Relaxed surfaces of Mg4Rh6NiAs6 (Im-3m)

Miller indices refer to the conventional cell with roughly a = 8.1 Å. A slab's termination, or an adsorbate's site, needn't be the most stable one. Unless it was free, the lattice is the bulk crystal's, which may come from another functional.

A (211) slab (36 As, 24 Mg, 6 Ni and 36 Rh atoms), relaxed in RPBE:
102
Lattice="11.5798 0 0 0 14.1823 0 0 0 24.3684" pbc="T T F"
Mg 8.934 1.168 7.413
Mg 8.934 8.259 7.413
As 0.14 1.601 7.548
As 0.14 8.693 7.548
As 7.678 3.802 7.817
As 7.678 10.893 7.817
As 3.857 3.772 7.9
As 3.857 10.863 7.9
Rh 10.086 3.532 8.193
Rh 10.086 10.623 8.193
Rh 1.465 3.582 8.264
Rh 1.465 10.673 8.264
Mg 11.549 5.97 8.51
Mg 11.549 13.062 8.51
Rh 8.552 5.912 8.777
Rh 8.552 13.003 8.777
Mg 5.77 5.672 8.866
Rh 2.987 5.838 8.899
Mg 5.77 12.764 8.866
Rh 2.987 12.93 8.899
Ni 5.772 2.52 9.025
Ni 5.772 9.611 9.025
As 3.977 0.894 9.734
Rh 1.441 1.156 9.691
Rh 10.161 1.156 9.746
As 3.977 7.985 9.734
Rh 1.441 8.247 9.691
Rh 10.161 8.247 9.746
As 7.513 0.869 9.846
As 7.513 7.96 9.846
As 11.548 3.274 10.157
As 11.548 10.365 10.157
Mg 8.609 3.507 10.536
Mg 8.609 10.598 10.536
Mg 2.935 3.516 10.586
Mg 2.935 10.607 10.586
As 5.775 3.831 11.015
As 5.775 10.922 11.015
As 1.798 6.229 11.101
As 9.755 6.197 11.084
As 1.798 13.321 11.101
As 9.755 13.288 11.084
Rh 4.35 5.947 11.336
Rh 7.227 5.927 11.337
Rh 4.35 13.039 11.336
Rh 7.227 13.018 11.337
Mg 0.016 1.182 12.184
Rh 2.908 1.182 12.184
Mg 5.731 1.182 12.184
Rh 8.663 1.182 12.184
Ni 0.005 4.727 12.184
Mg 0.016 8.273 12.184
Rh 2.908 8.273 12.184
Mg 5.731 8.273 12.184
Rh 8.663 8.273 12.184
Ni 0.005 11.819 12.184
Rh 4.35 3.507 13.032
Rh 7.227 3.528 13.032
Rh 4.35 10.599 13.032
Rh 7.227 10.619 13.032
As 1.798 3.226 13.268
As 9.755 3.258 13.284
As 1.798 10.317 13.268
As 9.755 10.349 13.284
As 5.775 5.624 13.353
As 5.775 12.715 13.353
Mg 2.935 5.939 13.783
Mg 8.609 5.948 13.832
Mg 2.935 13.03 13.783
Mg 8.609 13.04 13.832
As 11.548 6.181 14.212
As 11.548 13.273 14.212
As 7.513 1.495 14.522
As 7.513 8.586 14.522
Rh 10.161 1.208 14.622
As 3.977 1.47 14.635
Rh 10.161 8.299 14.622
As 3.977 8.561 14.635
Rh 1.441 1.208 14.678
Rh 1.441 8.299 14.678
Ni 5.772 6.935 15.344
Ni 5.772 14.026 15.344
Rh 2.987 3.616 15.47
Mg 5.77 3.782 15.503
Rh 2.987 10.708 15.47
Mg 5.77 10.874 15.503
Rh 8.552 3.543 15.592
Rh 8.552 10.634 15.592
Mg 11.549 3.484 15.858
Mg 11.549 10.576 15.858
Rh 1.465 5.873 16.104
Rh 1.465 12.964 16.104
Rh 10.086 5.923 16.175
Rh 10.086 13.014 16.175
As 3.857 5.683 16.468
As 3.857 12.774 16.468
As 7.678 5.653 16.552
As 7.678 12.744 16.552
As 0.14 0.762 16.821
As 0.14 7.853 16.821
Mg 8.934 1.196 16.956
Mg 8.934 8.287 16.956

A (211) slab with H added as an adsorbate (36 As, 1 H, 24 Mg, 6 Ni and 36 Rh atoms), relaxed in RPBE with the first 66 atoms held:
103
Lattice="11.5798 0 0 0 14.1823 0 0 0 24.3684" pbc="T T F"
Mg 8.934 1.168 6.163
Mg 8.934 8.259 6.163
As 0.14 1.601 6.298
As 0.14 8.693 6.298
As 7.678 3.802 6.567
As 7.678 10.893 6.567
As 3.857 3.772 6.65
As 3.857 10.863 6.65
Rh 10.086 3.532 6.943
Rh 10.086 10.623 6.943
Rh 1.465 3.582 7.014
Rh 1.465 10.673 7.014
Mg 11.549 5.97 7.26
Mg 11.549 13.062 7.26
Rh 8.552 5.912 7.527
Rh 8.552 13.003 7.527
Mg 5.77 5.672 7.616
Rh 2.987 5.838 7.649
Mg 5.77 12.764 7.616
Rh 2.987 12.93 7.649
Ni 5.772 2.52 7.775
Ni 5.772 9.611 7.775
Rh 1.441 1.156 8.441
Rh 1.441 8.247 8.441
As 3.977 0.894 8.484
Rh 10.161 1.156 8.496
As 3.977 7.985 8.484
Rh 10.161 8.247 8.496
As 7.513 0.869 8.596
As 7.513 7.96 8.596
As 11.548 3.274 8.907
As 11.548 10.365 8.907
Mg 2.935 3.516 9.336
Mg 8.609 3.507 9.286
Mg 2.935 10.607 9.336
Mg 8.609 10.598 9.286
As 5.775 3.831 9.765
As 9.755 6.197 9.834
As 5.775 10.922 9.765
As 9.755 13.288 9.834
As 1.798 6.229 9.851
As 1.798 13.321 9.851
Rh 4.35 5.947 10.086
Rh 7.227 5.927 10.087
Rh 4.35 13.039 10.086
Rh 7.227 13.018 10.087
Mg 0.016 1.182 10.934
Rh 2.908 1.182 10.934
Mg 5.731 1.182 10.934
Rh 8.663 1.182 10.934
Ni 0.005 4.727 10.934
Mg 0.016 8.273 10.934
Rh 2.908 8.273 10.934
Mg 5.731 8.273 10.934
Rh 8.663 8.273 10.934
Ni 0.005 11.819 10.934
Rh 4.35 3.507 11.782
Rh 7.227 3.528 11.782
Rh 4.35 10.599 11.782
Rh 7.227 10.619 11.782
As 1.798 3.226 12.018
As 9.755 3.258 12.034
As 1.798 10.317 12.018
As 9.755 10.349 12.034
As 5.775 5.624 12.103
As 5.775 12.715 12.103
Mg 2.936 5.941 12.533
Mg 2.931 13.03 12.532
Mg 8.607 5.947 12.583
Mg 8.587 13.027 12.607
As 11.546 6.183 12.96
As 11.545 13.27 12.96
As 7.52 1.493 13.277
As 7.498 8.576 13.25
Rh 1.442 1.208 13.424
Rh 10.161 1.218 13.372
As 3.981 1.468 13.379
Rh 1.438 8.3 13.426
Rh 10.155 8.301 13.372
As 3.976 8.56 13.388
Ni 5.774 6.923 14.093
Ni 5.785 14.047 14.07
Rh 2.986 3.612 14.217
Mg 5.769 3.775 14.248
Rh 2.987 10.7 14.221
Rh 8.551 3.544 14.343
Mg 5.782 10.889 14.258
Rh 8.539 10.572 14.421
Mg 11.551 3.485 14.601
Mg 11.55 10.587 14.601
Rh 1.468 5.871 14.848
Rh 1.464 12.962 14.847
Rh 10.084 5.922 14.924
Rh 10.074 13.033 14.912
As 3.857 5.675 15.215
As 3.858 12.773 15.205
As 7.674 5.65 15.307
As 7.664 12.818 15.323
As 0.137 0.75 15.564
As 0.141 7.845 15.563
Mg 8.952 1.222 15.721
Mg 8.923 8.24 15.724
H 8.675 10.196 16.042

A (211) slab with H added as an adsorbate (36 As, 1 H, 24 Mg, 6 Ni and 36 Rh atoms), relaxed in RPBE with the first 66 atoms held:
103
Lattice="11.5798 0 0 0 14.1823 0 0 0 24.3684" pbc="T T F"
Mg 8.934 1.168 6.163
Mg 8.934 8.259 6.163
As 0.14 1.601 6.298
As 0.14 8.693 6.298
As 7.678 3.802 6.567
As 7.678 10.893 6.567
As 3.857 3.772 6.65
As 3.857 10.863 6.65
Rh 10.086 3.532 6.943
Rh 10.086 10.623 6.943
Rh 1.465 3.582 7.014
Rh 1.465 10.673 7.014
Mg 11.549 5.97 7.26
Mg 11.549 13.062 7.26
Rh 8.552 5.912 7.527
Rh 8.552 13.003 7.527
Mg 5.77 5.672 7.616
Rh 2.987 5.838 7.649
Mg 5.77 12.764 7.616
Rh 2.987 12.93 7.649
Ni 5.772 2.52 7.775
Ni 5.772 9.611 7.775
Rh 1.441 1.156 8.441
Rh 1.441 8.247 8.441
As 3.977 0.894 8.484
Rh 10.161 1.156 8.496
As 3.977 7.985 8.484
Rh 10.161 8.247 8.496
As 7.513 0.869 8.596
As 7.513 7.96 8.596
As 11.548 3.274 8.907
As 11.548 10.365 8.907
Mg 2.935 3.516 9.336
Mg 8.609 3.507 9.286
Mg 2.935 10.607 9.336
Mg 8.609 10.598 9.286
As 5.775 3.831 9.765
As 9.755 6.197 9.834
As 5.775 10.922 9.765
As 9.755 13.288 9.834
As 1.798 6.229 9.851
As 1.798 13.321 9.851
Rh 4.35 5.947 10.086
Rh 7.227 5.927 10.087
Rh 4.35 13.039 10.086
Rh 7.227 13.018 10.087
Mg 0.016 1.182 10.934
Rh 2.908 1.182 10.934
Mg 5.731 1.182 10.934
Rh 8.663 1.182 10.934
Ni 0.005 4.727 10.934
Mg 0.016 8.273 10.934
Rh 2.908 8.273 10.934
Mg 5.731 8.273 10.934
Rh 8.663 8.273 10.934
Ni 0.005 11.819 10.934
Rh 4.35 3.507 11.782
Rh 7.227 3.528 11.782
Rh 4.35 10.599 11.782
Rh 7.227 10.619 11.782
As 1.798 3.226 12.018
As 9.755 3.258 12.034
As 1.798 10.317 12.018
As 9.755 10.349 12.034
As 5.775 5.624 12.103
As 5.775 12.715 12.103
Mg 2.924 5.94 12.533
Mg 2.933 13.028 12.533
Mg 8.602 5.942 12.6
Mg 8.604 13.039 12.583
As 11.549 6.198 12.966
As 11.545 13.28 12.962
As 7.515 1.5 13.276
As 7.515 8.586 13.27
Rh 1.441 1.207 13.43
Rh 10.155 1.22 13.384
As 3.979 1.462 13.387
Rh 1.438 8.307 13.428
Rh 10.155 8.286 13.379
As 3.974 8.566 13.38
Ni 5.771 6.958 14.071
Ni 5.767 14.025 14.098
Rh 2.997 3.61 14.221
Rh 2.982 10.714 14.217
Mg 5.765 10.869 14.249
Mg 5.763 3.784 14.257
Rh 8.554 10.627 14.343
Rh 8.546 3.526 14.399
Mg 0.087 3.474 14.561
Mg 11.544 10.573 14.602
Rh 1.472 5.885 14.863
Rh 10.067 5.876 14.945
Rh 1.462 12.965 14.854
Rh 10.08 13.01 14.923
As 3.856 5.684 15.207
As 3.854 12.775 15.219
As 7.594 5.715 15.306
As 7.671 12.731 15.304
H 9.849 4.123 15.432
As 0.129 0.753 15.572
As 0.108 7.825 15.561
Mg 8.908 1.165 15.718
Mg 8.923 8.283 15.712

A (211) slab with H added as an adsorbate (36 As, 1 H, 24 Mg, 6 Ni and 36 Rh atoms), relaxed in RPBE with the first 66 atoms held:
103
Lattice="11.5798 0 0 0 14.1823 0 0 0 24.3684" pbc="T T F"
Mg 8.934 1.168 6.163
Mg 8.934 8.259 6.163
As 0.14 1.601 6.298
As 0.14 8.693 6.298
As 7.678 3.802 6.567
As 7.678 10.893 6.567
As 3.857 3.772 6.65
As 3.857 10.863 6.65
Rh 10.086 3.532 6.943
Rh 10.086 10.623 6.943
Rh 1.465 3.582 7.014
Rh 1.465 10.673 7.014
Mg 11.549 5.97 7.26
Mg 11.549 13.062 7.26
Rh 8.552 5.912 7.527
Rh 8.552 13.003 7.527
Mg 5.77 5.672 7.616
Rh 2.987 5.838 7.649
Mg 5.77 12.764 7.616
Rh 2.987 12.93 7.649
Ni 5.772 2.52 7.775
Ni 5.772 9.611 7.775
Rh 1.441 1.156 8.441
Rh 1.441 8.247 8.441
As 3.977 0.894 8.484
Rh 10.161 1.156 8.496
As 3.977 7.985 8.484
Rh 10.161 8.247 8.496
As 7.513 0.869 8.596
As 7.513 7.96 8.596
As 11.548 3.274 8.907
As 11.548 10.365 8.907
Mg 2.935 3.516 9.336
Mg 8.609 3.507 9.286
Mg 2.935 10.607 9.336
Mg 8.609 10.598 9.286
As 5.775 3.831 9.765
As 9.755 6.197 9.834
As 5.775 10.922 9.765
As 9.755 13.288 9.834
As 1.798 6.229 9.851
As 1.798 13.321 9.851
Rh 4.35 5.947 10.086
Rh 7.227 5.927 10.087
Rh 4.35 13.039 10.086
Rh 7.227 13.018 10.087
Mg 0.016 1.182 10.934
Rh 2.908 1.182 10.934
Mg 5.731 1.182 10.934
Rh 8.663 1.182 10.934
Ni 0.005 4.727 10.934
Mg 0.016 8.273 10.934
Rh 2.908 8.273 10.934
Mg 5.731 8.273 10.934
Rh 8.663 8.273 10.934
Ni 0.005 11.819 10.934
Rh 4.35 3.507 11.782
Rh 7.227 3.528 11.782
Rh 4.35 10.599 11.782
Rh 7.227 10.619 11.782
As 1.798 3.226 12.018
As 9.755 3.258 12.034
As 1.798 10.317 12.018
As 9.755 10.349 12.034
As 5.775 5.624 12.103
As 5.775 12.715 12.103
Mg 2.922 5.928 12.547
Mg 2.935 13.032 12.534
Mg 8.621 5.948 12.587
Mg 8.607 13.038 12.579
As 11.558 6.21 12.979
As 11.55 13.278 12.963
As 7.509 1.493 13.274
As 7.519 8.589 13.272
Rh 1.44 1.222 13.435
Rh 10.156 1.207 13.373
As 3.973 1.476 13.38
Rh 1.446 8.279 13.428
Rh 10.155 8.309 13.375
As 3.978 8.563 13.376
Ni 5.789 6.942 14.078
Ni 5.777 14.033 14.093
Rh 2.979 10.707 14.214
Rh 8.546 3.542 14.345
Rh 3.016 3.61 14.265
Mg 5.786 3.782 14.251
Rh 8.549 10.644 14.343
Mg 5.768 10.871 14.251
Mg 11.418 3.47 14.593
Mg 11.55 10.577 14.603
Rh 1.473 5.845 14.92
Rh 10.085 5.946 14.95
Rh 1.468 12.969 14.853
Rh 10.084 13.016 14.924
As 3.915 5.729 15.203
As 3.859 12.767 15.217
H 1.644 4.141 15.315
As 7.687 5.659 15.304
As 7.674 12.753 15.299
As 0.131 0.754 15.572
As 0.144 7.843 15.569
Mg 8.929 1.201 15.712
Mg 8.926 8.312 15.709

A (211) slab with CH3 added as an adsorbate (36 As, 1 C, 3 H, 24 Mg, 6 Ni and 36 Rh atoms), relaxed in RPBE with the first 66 atoms held:
106
Lattice="11.5798 0 0 0 14.1823 0 0 0 24.3684" pbc="T T F"
Mg 8.934 1.168 6.163
Mg 8.934 8.259 6.163
As 0.14 1.601 6.298
As 0.14 8.693 6.298
As 7.678 3.802 6.567
As 7.678 10.893 6.567
As 3.857 3.772 6.65
As 3.857 10.863 6.65
Rh 10.086 3.532 6.943
Rh 10.086 10.623 6.943
Rh 1.465 3.582 7.014
Rh 1.465 10.673 7.014
Mg 11.549 5.97 7.26
Mg 11.549 13.062 7.26
Rh 8.552 5.912 7.527
Rh 8.552 13.003 7.527
Mg 5.77 5.672 7.616
Rh 2.987 5.838 7.649
Mg 5.77 12.764 7.616
Rh 2.987 12.93 7.649
Ni 5.772 2.52 7.775
Ni 5.772 9.611 7.775
Rh 1.441 1.156 8.441
Rh 1.441 8.247 8.441
As 3.977 0.894 8.484
Rh 10.161 1.156 8.496
As 3.977 7.985 8.484
Rh 10.161 8.247 8.496
As 7.513 0.869 8.596
As 7.513 7.96 8.596
As 11.548 3.274 8.907
As 11.548 10.365 8.907
Mg 2.935 3.516 9.336
Mg 8.609 3.507 9.286
Mg 2.935 10.607 9.336
Mg 8.609 10.598 9.286
As 5.775 3.831 9.765
As 9.755 6.197 9.834
As 5.775 10.922 9.765
As 9.755 13.288 9.834
As 1.798 6.229 9.851
As 1.798 13.321 9.851
Rh 4.35 5.947 10.086
Rh 7.227 5.927 10.087
Rh 4.35 13.039 10.086
Rh 7.227 13.018 10.087
Mg 0.016 1.182 10.934
Rh 2.908 1.182 10.934
Mg 5.731 1.182 10.934
Rh 8.663 1.182 10.934
Ni 0.005 4.727 10.934
Mg 0.016 8.273 10.934
Rh 2.908 8.273 10.934
Mg 5.731 8.273 10.934
Rh 8.663 8.273 10.934
Ni 0.005 11.819 10.934
Rh 4.35 3.507 11.782
Rh 7.227 3.528 11.782
Rh 4.35 10.599 11.782
Rh 7.227 10.619 11.782
As 1.798 3.226 12.018
As 9.755 3.258 12.034
As 1.798 10.317 12.018
As 9.755 10.349 12.034
As 5.775 5.624 12.103
As 5.775 12.715 12.103
Mg 2.938 5.94 12.532
Mg 2.935 13.03 12.534
Mg 8.595 5.955 12.588
Mg 8.604 13.011 12.585
As 11.548 6.18 12.95
As 11.55 13.269 12.955
As 7.523 1.487 13.268
As 7.497 8.593 13.265
Rh 1.444 1.205 13.425
Rh 10.165 1.215 13.365
As 3.98 1.47 13.378
Rh 1.439 8.295 13.418
Rh 10.151 8.305 13.384
As 3.977 8.557 13.387
Ni 5.78 6.917 14.095
Ni 5.778 14.061 14.059
Rh 2.987 3.611 14.217
Mg 5.767 3.77 14.246
Rh 2.986 10.696 14.22
Mg 5.771 10.897 14.243
Rh 8.553 3.53 14.336
Rh 8.5 10.563 14.496
Mg 11.565 3.474 14.595
Mg 11.547 10.584 14.578
Rh 1.468 5.868 14.84
Rh 1.459 12.955 14.847
Rh 10.092 5.887 14.903
Rh 10.073 13.035 14.898
As 3.856 5.676 15.214
As 3.854 12.772 15.208
As 7.672 5.617 15.315
As 7.653 12.87 15.268
As 0.13 7.839 15.546
As 0.137 0.745 15.563
Mg 8.967 1.236 15.724
Mg 8.885 8.138 15.685
C 8.41 10.047 16.724
H 7.555 9.429 17.081
H 9.334 9.685 17.229
H 8.24 11.023 17.184

A (211) slab with CH3 added as an adsorbate (36 As, 1 C, 3 H, 24 Mg, 6 Ni and 36 Rh atoms), relaxed in RPBE with the first 66 atoms held:
106
Lattice="11.5798 0 0 0 14.1823 0 0 0 24.3684" pbc="T T F"
Mg 8.934 1.168 6.163
Mg 8.934 8.259 6.163
As 0.14 1.601 6.298
As 0.14 8.693 6.298
As 7.678 3.802 6.567
As 7.678 10.893 6.567
As 3.857 3.772 6.65
As 3.857 10.863 6.65
Rh 10.086 3.532 6.943
Rh 10.086 10.623 6.943
Rh 1.465 3.582 7.014
Rh 1.465 10.673 7.014
Mg 11.549 5.97 7.26
Mg 11.549 13.062 7.26
Rh 8.552 5.912 7.527
Rh 8.552 13.003 7.527
Mg 5.77 5.672 7.616
Rh 2.987 5.838 7.649
Mg 5.77 12.764 7.616
Rh 2.987 12.93 7.649
Ni 5.772 2.52 7.775
Ni 5.772 9.611 7.775
Rh 1.441 1.156 8.441
Rh 1.441 8.247 8.441
As 3.977 0.894 8.484
Rh 10.161 1.156 8.496
As 3.977 7.985 8.484
Rh 10.161 8.247 8.496
As 7.513 0.869 8.596
As 7.513 7.96 8.596
As 11.548 3.274 8.907
As 11.548 10.365 8.907
Mg 2.935 3.516 9.336
Mg 8.609 3.507 9.286
Mg 2.935 10.607 9.336
Mg 8.609 10.598 9.286
As 5.775 3.831 9.765
As 9.755 6.197 9.834
As 5.775 10.922 9.765
As 9.755 13.288 9.834
As 1.798 6.229 9.851
As 1.798 13.321 9.851
Rh 4.35 5.947 10.086
Rh 7.227 5.927 10.087
Rh 4.35 13.039 10.086
Rh 7.227 13.018 10.087
Mg 0.016 1.182 10.934
Rh 2.908 1.182 10.934
Mg 5.731 1.182 10.934
Rh 8.663 1.182 10.934
Ni 0.005 4.727 10.934
Mg 0.016 8.273 10.934
Rh 2.908 8.273 10.934
Mg 5.731 8.273 10.934
Rh 8.663 8.273 10.934
Ni 0.005 11.819 10.934
Rh 4.35 3.507 11.782
Rh 7.227 3.528 11.782
Rh 4.35 10.599 11.782
Rh 7.227 10.619 11.782
As 1.798 3.226 12.018
As 9.755 3.258 12.034
As 1.798 10.317 12.018
As 9.755 10.349 12.034
As 5.775 5.624 12.103
As 5.775 12.715 12.103
Mg 2.915 5.926 12.54
Mg 2.934 13.032 12.53
Mg 8.625 5.947 12.59
Mg 8.606 13.042 12.581
As 0 6.189 12.99
As 11.549 13.278 12.96
As 7.513 1.496 13.275
As 7.518 8.587 13.267
Rh 1.443 1.231 13.443
Rh 10.166 1.209 13.37
As 3.975 1.471 13.386
Rh 1.454 8.238 13.429
Rh 10.159 8.302 13.373
As 3.974 8.554 13.383
Ni 5.78 6.944 14.075
Ni 5.783 14.024 14.096
Rh 3.032 3.642 14.226
Mg 5.797 3.774 14.249
Rh 2.973 10.696 14.213
Mg 5.767 10.867 14.249
Rh 8.563 3.548 14.335
Rh 8.549 10.64 14.34
Mg 11.515 3.483 14.621
Mg 11.551 10.589 14.594
Rh 1.472 12.966 14.845
Rh 10.085 5.952 14.942
Rh 10.085 13.016 14.921
Rh 1.416 5.8 15.005
As 3.911 5.711 15.176
As 3.861 12.757 15.211
As 7.689 5.653 15.316
As 7.678 12.752 15.3
As 0.102 7.897 15.548
As 0.133 0.742 15.576
Mg 8.942 1.214 15.709
Mg 8.901 8.309 15.707
C 1.13 4.487 16.709
H 1.773 3.597 16.787
H 0.096 4.195 16.969
H 1.456 5.209 17.475
